Relaxed crystal structures

AgZnPO4 (P21/c), relaxed in r2SCAN:
{"group": "P2_1/c", "cell": {"a": 5.118, "b": 10.449, "c": 8.874, "beta": 124.1}, "sites": [["Ag", "4e", 0.171, 0.1056, 0.4841], ["Zn", "4e", 0.343, 0.6579, 0.5263], ["P", "4e", 0.3856, 0.106, 0.2065], ["O", "4e", 0.0711, 0.122, 0.1905], ["O", "4e", 0.3506, 0.6711, 0.1156], ["O", "4e", 0.351, 0.1646, 0.0376], ["O", "4e", 0.4779, 0.537, 0.7238]]}

AgZnVO4 (I-4), relaxed in r2SCAN:
{"group": "I-4", "cell": {"a": 5.112, "c": 8.164}, "sites": [["Zn", "2a", 0, 0, 0], ["Ag", "2b", 0, 0, 0.5], ["V", "2c", 0, 0.5, 0.25], ["O", "8g", 0.1583, 0.2744, 0.1297]]}

AgZnVO4 (I-4), relaxed in r2SCAN:
{"group": "I-4", "cell": {"a": 4.957, "c": 8.57}, "sites": [["Zn", "2a", 0, 0, 0], ["Ag", "2d", 0, 0.5, 0.75], ["V", "2c", 0, 0.5, 0.25], ["O", "8g", 0.1615, 0.2652, 0.1361]]}

LiZnVO4 (Ima2), relaxed in r2SCAN:
{"group": "Ima2", "cell": {"a": 5.797, "b": 8.15, "c": 6.079}, "sites": [["Li", "4a", 0, 0, 0], ["V", "4b", 0.25, 0.752, 0.3075], ["Zn", "4b", 0.25, 0.4003, -0.0047], ["O", "8c", 0.9812, 0.2525, -0.0092], ["O", "4b", 0.25, 0.9628, 0.2316], ["O", "4b", 0.25, 0.9615, 0.7512]]}

AgZnAsO4 (I-4), relaxed in r2SCAN:
{"group": "I-4", "cell": {"a": 5.273, "c": 7.666}, "sites": [["Zn", "2a", 0, 0, 0], ["Ag", "2b", 0, 0, 0.5], ["As", "2c", 0, 0.5, 0.25], ["O", "8g", 0.1532, 0.2806, 0.128]]}

ZnAuVO4 (I-4), relaxed in r2SCAN:
{"group": "I-4", "cell": {"a": 5.095, "c": 8.21}, "sites": [["Zn", "2a", 0, 0, 0], ["Au", "2b", 0, 0, 0.5], ["V", "2c", 0, 0.5, 0.25], ["O", "8g", 0.1593, 0.2738, 0.1294]]}
